Relaxed structures from a DFT study of N at the coincidence interface of Mo(110) with N-terminated wurtzite AlN(000-1)

They can include metastable forms and reference structures, such as a clean host or a free molecule. Learned potentials proposed many of the starting structures, and made any amorphous part.

A slab (Al40Mo72N41, net moment 3.2 μB), relaxed in r2SCAN with the first 32 atoms held:
153
Lattice="-2.7286 7.7175 0 -10.9142 0 0 0 0 34.56" pbc="T T F"
N -8.164 2.907 13.831
N -2.707 2.907 13.831
N -10.884 4.419 13.782
N -5.427 4.419 13.782
N -8.126 5.993 13.817
N -2.669 5.993 13.817
N -10.852 7.528 13.809
N -5.396 7.528 13.809
N -10.875 1.337 13.861
N -5.418 1.337 13.861
Al -9.093 4.477 14.441
Al -3.636 4.477 14.441
Al -11.752 5.965 14.443
Al -6.295 5.965 14.443
Al -9.059 1.349 14.467
Al -3.602 1.349 14.467
Al -11.819 2.879 14.457
Al -6.362 2.879 14.457
Al -9.062 7.506 14.5
Al -3.604 7.506 14.5
Mo -10.664 1.088 16.959
Mo -5.207 1.088 16.959
Mo -9.786 6.134 17.048
Mo -4.329 6.134 17.048
Mo -7.94 1.014 17.072
Mo -2.483 1.014 17.072
Mo -8.805 3.602 17.067
Mo -3.348 3.602 17.067
Mo -11.526 3.683 17.09
Mo -6.069 3.683 17.09
Mo -12.526 6.201 17.091
Mo -7.07 6.201 17.091
N -9.129 1.365 4.19
N -9.162 1.369 5.284
N -11.825 2.909 6.478
N -6.332 2.895 6.484
N -9.11 4.452 6.526
N -11.821 5.98 6.531
N -9.065 7.546 6.483
N -3.642 7.502 6.477
N -3.622 1.353 6.64
N -3.612 4.461 6.635
N -6.363 5.956 6.63
Al -5.494 1.355 6.93
Al -10.904 4.414 6.88
Al -8.217 6.003 6.896
Al -2.665 6.053 6.935
Al -11.23 1.349 7.01
Al -2.645 2.918 6.962
Al -7.976 3.206 7.035
Al -5.43 4.376 6.969
Al -10.698 7.227 7.043
Al -5.383 7.499 6.959
N -10.846 1.347 8.857
N -5.397 1.357 8.902
N -8.152 2.872 8.876
N -2.7 2.893 8.909
N -10.88 4.443 8.914
N -5.414 4.447 8.914
N -8.129 5.981 8.892
N -2.703 5.969 8.906
N -5.427 7.532 8.904
N -10.879 7.55 8.884
Al -3.619 1.354 9.449
Al -11.79 2.91 9.41
Al -6.327 2.879 9.423
Al -9.085 4.448 9.398
Al -3.611 4.442 9.45
Al -11.812 5.971 9.404
Al -6.344 5.988 9.443
Al -9.04 7.535 9.41
Al -3.609 7.511 9.412
Al -9.069 1.353 9.451
N -11.808 2.877 11.349
N -9.068 4.441 11.339
N -11.8 5.992 11.34
N -9.071 7.527 11.339
N -3.61 7.534 11.338
N -9.08 1.355 11.362
N -3.621 1.353 11.374
N -6.355 2.883 11.353
N -3.616 4.442 11.365
N -6.34 5.987 11.358
Al -10.883 1.345 11.915
Al -5.426 1.342 11.908
Al -8.161 2.906 11.905
Al -2.699 2.899 11.906
Al -10.883 4.435 11.864
Al -5.429 4.432 11.884
Al -8.147 5.987 11.89
Al -2.686 5.992 11.892
Al -10.87 7.525 11.895
Al -5.411 7.529 11.898
Mo -9.752 2.329 19.231
Mo -7.005 2.326 19.226
Mo -4.295 2.329 19.231
Mo -1.548 2.326 19.226
Mo -7.939 4.907 19.246
Mo -2.482 4.907 19.246
Mo -11.582 7.488 19.214
Mo -8.84 7.492 19.232
Mo -6.125 7.489 19.214
Mo -3.383 7.492 19.231
Mo -10.651 4.918 19.253
Mo -5.194 4.918 19.253
Mo -10.658 1.05 21.461
Mo -5.201 1.05 21.461
Mo -7.93 1.052 21.461
Mo -2.473 1.052 21.461
Mo -11.569 3.624 21.466
Mo -8.837 3.618 21.464
Mo -6.112 3.624 21.466
Mo -3.38 3.618 21.464
Mo -12.481 6.197 21.467
Mo -9.754 6.201 21.463
Mo -7.024 6.197 21.467
Mo -4.296 6.201 21.463
Mo -9.748 2.339 23.698
Mo -7.021 2.336 23.695
Mo -4.291 2.339 23.698
Mo -1.564 2.336 23.695
Mo -10.659 4.907 23.699
Mo -7.932 4.913 23.697
Mo -5.202 4.907 23.699
Mo -2.475 4.913 23.697
Mo -11.569 7.484 23.696
Mo -8.842 7.483 23.696
Mo -6.112 7.484 23.696
Mo -3.385 7.484 23.696
Mo -10.66 1.052 25.938
Mo -7.931 1.051 25.939
Mo -5.203 1.052 25.938
Mo -2.474 1.051 25.939
Mo -11.569 3.626 25.938
Mo -8.84 3.622 25.938
Mo -6.112 3.626 25.938
Mo -3.383 3.622 25.938
Mo -12.479 6.196 25.937
Mo -9.75 6.197 25.939
Mo -7.022 6.196 25.937
Mo -4.293 6.197 25.939
Mo -9.751 2.34 28.063
Mo -7.021 2.338 28.063
Mo -4.293 2.34 28.063
Mo -1.564 2.338 28.063
Mo -10.659 4.909 28.063
Mo -7.931 4.911 28.064
Mo -5.202 4.909 28.063
Mo -2.474 4.911 28.064
Mo -11.57 7.483 28.063
Mo -8.84 7.481 28.063
Mo -6.113 7.483 28.063
Mo -3.383 7.481 28.063

A slab (Al40Mo72N41, net moment 6.3 μB), relaxed in r2SCAN with the first 32 atoms held:
153
Lattice="-2.7286 7.7175 0 -10.9142 0 0 0 0 34.56" pbc="T T F"
N -8.164 2.907 13.831
N -2.707 2.907 13.831
N -10.884 4.419 13.782
N -5.427 4.419 13.782
N -8.126 5.993 13.817
N -2.669 5.993 13.817
N -10.852 7.528 13.809
N -5.396 7.528 13.809
N -10.875 1.337 13.861
N -5.418 1.337 13.861
Al -9.093 4.477 14.441
Al -3.636 4.477 14.441
Al -11.752 5.965 14.443
Al -6.295 5.965 14.443
Al -9.059 1.349 14.467
Al -3.602 1.349 14.467
Al -11.819 2.879 14.457
Al -6.362 2.879 14.457
Al -9.062 7.506 14.5
Al -3.604 7.506 14.5
Mo -10.664 1.088 16.959
Mo -5.207 1.088 16.959
Mo -9.786 6.134 17.048
Mo -4.329 6.134 17.048
Mo -7.94 1.014 17.072
Mo -2.483 1.014 17.072
Mo -8.805 3.602 17.067
Mo -3.348 3.602 17.067
Mo -11.526 3.683 17.09
Mo -6.069 3.683 17.09
Mo -12.526 6.201 17.091
Mo -7.07 6.201 17.091
N -11.808 2.896 6.504
N -6.351 2.896 6.503
N -9.079 7.528 6.5
N -3.622 7.528 6.5
N -9.083 1.353 6.619
N -3.626 1.353 6.619
N -9.078 4.442 6.627
N -3.621 4.442 6.627
N -11.805 5.981 6.627
N -6.348 5.981 6.627
Al -10.947 1.353 6.898
Al -5.49 1.353 6.898
Al -8.089 2.896 6.956
Al -2.632 2.896 6.956
Al -10.915 4.377 6.964
Al -5.458 4.377 6.963
Al -8.186 6.047 6.955
Al -2.729 6.047 6.955
Al -10.817 7.528 6.953
Al -5.359 7.528 6.953
N -10.861 1.353 8.888
N -5.403 1.353 8.888
N -8.159 2.893 8.902
N -2.702 2.893 8.902
N -10.865 4.452 8.907
N -5.407 4.452 8.907
N -8.134 5.968 8.897
N -2.677 5.968 8.897
N -10.886 7.531 8.899
N -5.429 7.531 8.899
Al -9.081 1.353 9.441
Al -3.624 1.353 9.441
Al -11.793 2.887 9.399
Al -6.336 2.887 9.399
Al -9.064 4.439 9.443
Al -3.607 4.439 9.443
Al -11.794 5.987 9.441
Al -6.337 5.987 9.441
Al -9.06 7.531 9.393
Al -3.603 7.531 9.394
N -11.809 2.884 11.345
N -6.352 2.884 11.345
N -9.069 7.527 11.333
N -3.612 7.527 11.333
N -9.077 1.354 11.368
N -3.62 1.354 11.368
N -9.072 4.445 11.358
N -3.615 4.445 11.358
N -11.799 5.987 11.354
N -6.342 5.987 11.354
Al -10.883 1.344 11.902
Al -5.426 1.344 11.902
Al -8.156 2.9 11.903
Al -2.699 2.9 11.903
Al -10.887 4.43 11.88
Al -5.43 4.43 11.88
Al -8.147 5.992 11.896
Al -2.69 5.992 11.896
Al -10.867 7.529 11.895
Al -5.41 7.529 11.895
Mo -9.753 2.329 19.23
Mo -7.007 2.323 19.228
Mo -4.296 2.328 19.23
Mo -1.549 2.326 19.228
Mo -7.939 4.905 19.245
Mo -2.483 4.906 19.245
Mo -11.586 7.487 19.212
Mo -8.839 7.491 19.23
Mo -6.126 7.488 19.215
Mo -3.385 7.491 19.233
Mo -10.651 4.919 19.254
Mo -5.196 4.916 19.255
Mo -10.658 1.048 21.465
Mo -5.201 1.049 21.463
Mo -7.929 1.053 21.458
Mo -2.477 1.053 21.462
Mo -11.572 3.62 21.468
Mo -8.839 3.617 21.462
Mo -6.11 3.625 21.466
Mo -3.383 3.618 21.468
Mo -12.483 6.196 21.469
Mo -9.757 6.197 21.458
Mo -7.024 6.197 21.47
Mo -4.296 6.2 21.463
Mo -9.751 2.336 23.697
Mo -7.029 2.337 23.688
Mo -4.296 2.335 23.695
Mo -1.568 2.336 23.701
Mo -10.654 4.906 23.694
Mo -7.932 4.912 23.697
Mo -5.201 4.903 23.705
Mo -2.475 4.914 23.692
Mo -11.572 7.475 23.699
Mo -8.84 7.487 23.699
Mo -6.108 7.479 23.695
Mo -3.393 7.486 23.694
Mo -5.224 1.04 25.909
Mo -10.667 1.052 25.935
Mo -7.934 1.054 25.937
Mo -11.574 3.634 25.948
Mo -8.84 3.619 25.934
Mo -6.112 3.618 25.949
Mo -3.385 3.622 25.941
Mo -12.479 6.214 25.907
Mo -9.753 6.192 25.94
Mo -7.023 6.196 25.935
Mo -4.281 6.196 25.949
Mo -2.486 1.052 25.952
Mo -10.662 4.911 28.041
Mo -6.124 7.492 28.049
Mo -9.744 2.333 28.074
Mo -7.037 2.336 28.073
Mo -1.496 2.287 28.131
Mo -4.286 2.359 28.148
Mo -7.918 4.913 28.071
Mo -2.48 4.883 28.144
Mo -5.291 4.954 28.072
Mo -11.593 7.473 28.056
Mo -8.844 7.501 28.051
Mo -3.373 7.466 28.079
N -2.948 3.31 29.207

A slab (Al40Mo72N41, net moment 1.3 μB), relaxed in r2SCAN with the first 32 atoms held:
153
Lattice="-2.7286 7.7175 0 -10.9142 0 0 0 0 34.56" pbc="T T F"
N -8.164 2.907 13.831
N -2.707 2.907 13.831
N -10.884 4.419 13.782
N -5.427 4.419 13.782
N -8.126 5.993 13.817
N -2.669 5.993 13.817
N -10.852 7.528 13.809
N -5.396 7.528 13.809
N -10.875 1.337 13.861
N -5.418 1.337 13.861
Al -9.093 4.477 14.441
Al -3.636 4.477 14.441
Al -11.752 5.965 14.443
Al -6.295 5.965 14.443
Al -9.059 1.349 14.467
Al -3.602 1.349 14.467
Al -11.819 2.879 14.457
Al -6.362 2.879 14.457
Al -9.062 7.506 14.5
Al -3.604 7.506 14.5
Mo -10.664 1.088 16.959
Mo -5.207 1.088 16.959
Mo -9.786 6.134 17.048
Mo -4.329 6.134 17.048
Mo -7.94 1.014 17.072
Mo -2.483 1.014 17.072
Mo -8.805 3.602 17.067
Mo -3.348 3.602 17.067
Mo -11.526 3.683 17.09
Mo -6.069 3.683 17.09
Mo -12.526 6.201 17.091
Mo -7.07 6.201 17.091
N -9.199 4.334 3.918
N -9.131 4.404 5.029
N -9.071 4.435 6.289
N -9.12 7.556 6.386
N -9.076 1.391 6.527
N -3.655 1.361 6.508
N -11.816 2.857 6.521
N -6.36 2.929 6.479
N -3.585 4.462 6.51
N -3.586 7.529 6.542
N -11.79 5.988 6.577
Al -5.448 1.34 6.832
Al -2.698 2.906 6.834
Al -10.848 1.36 6.894
Al -2.704 5.99 6.915
Al -10.914 7.569 6.859
Al -8.05 2.758 7.01
Al -11.116 4.397 7.029
Al -2.505 0.146 7.051
Al -5.213 4.125 7.058
Al -8.542 6.101 7.094
N -10.877 1.347 8.908
N -5.432 1.357 8.88
N -8.159 2.924 8.899
N -2.687 2.889 8.899
N -10.835 4.438 8.896
N -5.422 4.454 8.893
N -8.143 5.95 8.851
N -2.667 5.983 8.913
N -10.858 7.536 8.891
N -5.436 7.505 8.879
Al -9.082 1.345 9.399
Al -3.64 1.371 9.402
Al -11.806 2.871 9.41
Al -6.348 2.883 9.424
Al -3.574 4.445 9.409
Al -11.785 6.005 9.407
Al -6.327 5.979 9.443
Al -3.586 7.515 9.411
Al -9.081 7.571 9.435
Al -9.073 4.411 9.498
N -3.621 4.444 11.345
N -11.793 5.985 11.342
N -6.351 5.984 11.339
N -9.061 7.52 11.344
N -3.619 7.527 11.343
N -3.622 1.349 11.351
N -9.073 1.356 11.354
N -11.805 2.889 11.354
N -6.353 2.885 11.354
N -9.068 4.45 11.374
Al -10.881 1.345 11.895
Al -5.418 1.345 11.906
Al -8.157 2.892 11.913
Al -2.702 2.899 11.888
Al -10.895 4.435 11.889
Al -5.424 4.431 11.883
Al -8.143 5.994 11.919
Al -2.688 5.988 11.884
Al -10.873 7.528 11.889
Al -5.413 7.533 11.895
Mo -9.752 2.329 19.232
Mo -7.005 2.326 19.226
Mo -4.294 2.329 19.231
Mo -1.548 2.326 19.226
Mo -7.94 4.907 19.246
Mo -2.482 4.907 19.246
Mo -11.583 7.488 19.214
Mo -8.84 7.492 19.232
Mo -6.125 7.489 19.214
Mo -3.383 7.492 19.232
Mo -10.651 4.918 19.254
Mo -5.194 4.918 19.254
Mo -10.658 1.049 21.461
Mo -5.201 1.05 21.461
Mo -7.931 1.052 21.461
Mo -2.473 1.052 21.461
Mo -11.569 3.624 21.466
Mo -8.837 3.618 21.464
Mo -6.112 3.624 21.467
Mo -3.38 3.618 21.464
Mo -12.481 6.197 21.467
Mo -9.754 6.201 21.463
Mo -7.024 6.197 21.467
Mo -4.297 6.201 21.463
Mo -9.748 2.339 23.698
Mo -7.021 2.336 23.695
Mo -4.291 2.339 23.698
Mo -1.564 2.336 23.695
Mo -10.659 4.907 23.699
Mo -7.932 4.913 23.697
Mo -5.202 4.907 23.699
Mo -2.475 4.913 23.697
Mo -11.569 7.484 23.696
Mo -8.842 7.483 23.696
Mo -6.112 7.484 23.696
Mo -3.385 7.483 23.696
Mo -10.66 1.052 25.938
Mo -7.931 1.051 25.939
Mo -5.203 1.052 25.938
Mo -2.474 1.051 25.939
Mo -11.57 3.626 25.938
Mo -8.84 3.622 25.938
Mo -6.112 3.626 25.938
Mo -3.383 3.622 25.938
Mo -12.479 6.196 25.937
Mo -9.75 6.197 25.939
Mo -7.022 6.196 25.937
Mo -4.293 6.197 25.939
Mo -9.751 2.34 28.063
Mo -7.021 2.338 28.063
Mo -4.293 2.34 28.063
Mo -1.564 2.338 28.063
Mo -10.659 4.909 28.063
Mo -7.931 4.911 28.064
Mo -5.202 4.909 28.063
Mo -2.474 4.911 28.064
Mo -11.57 7.483 28.063
Mo -8.84 7.481 28.063
Mo -6.113 7.483 28.063
Mo -3.383 7.481 28.063

A slab (Al40Mo72N40, net moment 4.3 μB), relaxed in r2SCAN with the first 32 atoms held:
152
Lattice="-2.7286 7.7175 0 -10.9142 0 0 0 0 34.56" pbc="T T F"
N -8.164 2.907 13.831
N -2.707 2.907 13.831
N -10.884 4.419 13.782
N -5.427 4.419 13.782
N -8.126 5.993 13.817
N -2.669 5.993 13.817
N -10.852 7.528 13.809
N -5.396 7.528 13.809
N -10.875 1.337 13.861
N -5.418 1.337 13.861
Al -9.093 4.477 14.441
Al -3.636 4.477 14.441
Al -11.752 5.965 14.443
Al -6.295 5.965 14.443
Al -9.059 1.349 14.467
Al -3.602 1.349 14.467
Al -11.819 2.879 14.457
Al -6.362 2.879 14.457
Al -9.062 7.506 14.5
Al -3.604 7.506 14.5
Mo -10.664 1.088 16.959
Mo -5.207 1.088 16.959
Mo -9.786 6.134 17.048
Mo -4.329 6.134 17.048
Mo -7.94 1.014 17.072
Mo -2.483 1.014 17.072
Mo -8.805 3.602 17.067
Mo -3.348 3.602 17.067
Mo -11.526 3.683 17.09
Mo -6.069 3.683 17.09
Mo -12.526 6.201 17.091
Mo -7.07 6.201 17.091
N -9.222 4.362 5.022
N -9.089 4.423 6.351
N -9.112 7.546 6.435
N -3.658 1.366 6.534
N -11.82 2.866 6.537
N -6.363 2.905 6.495
N -3.594 4.455 6.503
N -3.598 7.525 6.507
N -9.08 1.385 6.617
N -11.805 5.988 6.635
Al -2.695 2.914 6.845
Al -10.92 1.349 6.906
Al -5.45 1.336 6.854
Al -2.766 5.989 6.931
Al -10.852 7.557 6.939
Al -2.509 0.131 7.036
Al -8.07 2.885 6.982
Al -5.221 4.117 7.043
Al -10.989 4.362 6.981
Al -8.508 6.047 7.056
N -8.137 5.954 8.85
N -10.856 1.351 8.898
N -5.432 1.353 8.893
N -8.173 2.91 8.894
N -2.689 2.888 8.906
N -10.845 4.458 8.889
N -5.425 4.452 8.886
N -2.658 5.98 8.905
N -10.878 7.537 8.893
N -5.43 7.503 8.875
Al -9.082 1.354 9.446
Al -3.636 1.366 9.399
Al -11.804 2.885 9.39
Al -6.353 2.88 9.413
Al -3.579 4.44 9.405
Al -11.793 5.994 9.44
Al -6.329 5.979 9.441
Al -3.585 7.517 9.402
Al -9.068 7.557 9.422
Al -9.074 4.421 9.486
N -11.802 2.888 11.344
N -6.356 2.886 11.348
N -3.621 4.447 11.342
N -6.349 5.985 11.339
N -9.067 7.518 11.337
N -3.616 7.529 11.335
N -3.622 1.347 11.35
N -9.072 1.355 11.368
N -9.069 4.449 11.368
N -11.794 5.986 11.353
Al -10.885 1.346 11.902
Al -5.42 1.345 11.899
Al -8.154 2.897 11.917
Al -2.701 2.899 11.884
Al -10.892 4.431 11.89
Al -5.425 4.431 11.882
Al -8.143 5.994 11.916
Al -2.692 5.989 11.89
Al -10.869 7.526 11.902
Al -5.413 7.533 11.895
Mo -9.752 2.329 19.232
Mo -7.005 2.326 19.227
Mo -4.295 2.329 19.231
Mo -1.548 2.326 19.226
Mo -7.94 4.907 19.247
Mo -2.483 4.907 19.247
Mo -11.582 7.488 19.215
Mo -8.84 7.492 19.232
Mo -6.125 7.489 19.214
Mo -3.383 7.492 19.232
Mo -10.652 4.918 19.254
Mo -5.194 4.918 19.254
Mo -10.659 1.049 21.461
Mo -5.201 1.049 21.461
Mo -7.931 1.052 21.461
Mo -2.473 1.052 21.461
Mo -11.569 3.624 21.467
Mo -8.837 3.618 21.465
Mo -6.112 3.624 21.467
Mo -3.38 3.618 21.464
Mo -12.481 6.197 21.468
Mo -9.754 6.201 21.463
Mo -7.024 6.197 21.468
Mo -4.297 6.201 21.463
Mo -9.749 2.339 23.698
Mo -7.021 2.336 23.695
Mo -4.291 2.339 23.698
Mo -1.564 2.336 23.695
Mo -10.659 4.907 23.699
Mo -7.932 4.913 23.697
Mo -5.202 4.907 23.699
Mo -2.475 4.913 23.697
Mo -11.569 7.484 23.697
Mo -8.842 7.483 23.697
Mo -6.112 7.484 23.697
Mo -3.385 7.483 23.697
Mo -10.66 1.052 25.938
Mo -7.931 1.051 25.94
Mo -5.203 1.052 25.939
Mo -2.474 1.051 25.94
Mo -11.57 3.625 25.938
Mo -8.84 3.622 25.939
Mo -6.112 3.625 25.938
Mo -3.383 3.622 25.939
Mo -12.48 6.196 25.938
Mo -9.75 6.197 25.939
Mo -7.022 6.196 25.938
Mo -4.293 6.197 25.939
Mo -9.751 2.34 28.064
Mo -7.021 2.338 28.064
Mo -4.294 2.34 28.064
Mo -1.564 2.338 28.063
Mo -10.659 4.909 28.063
Mo -7.931 4.911 28.064
Mo -5.202 4.909 28.063
Mo -2.474 4.911 28.064
Mo -11.57 7.483 28.063
Mo -8.84 7.481 28.063
Mo -6.113 7.483 28.063
Mo -3.383 7.481 28.063
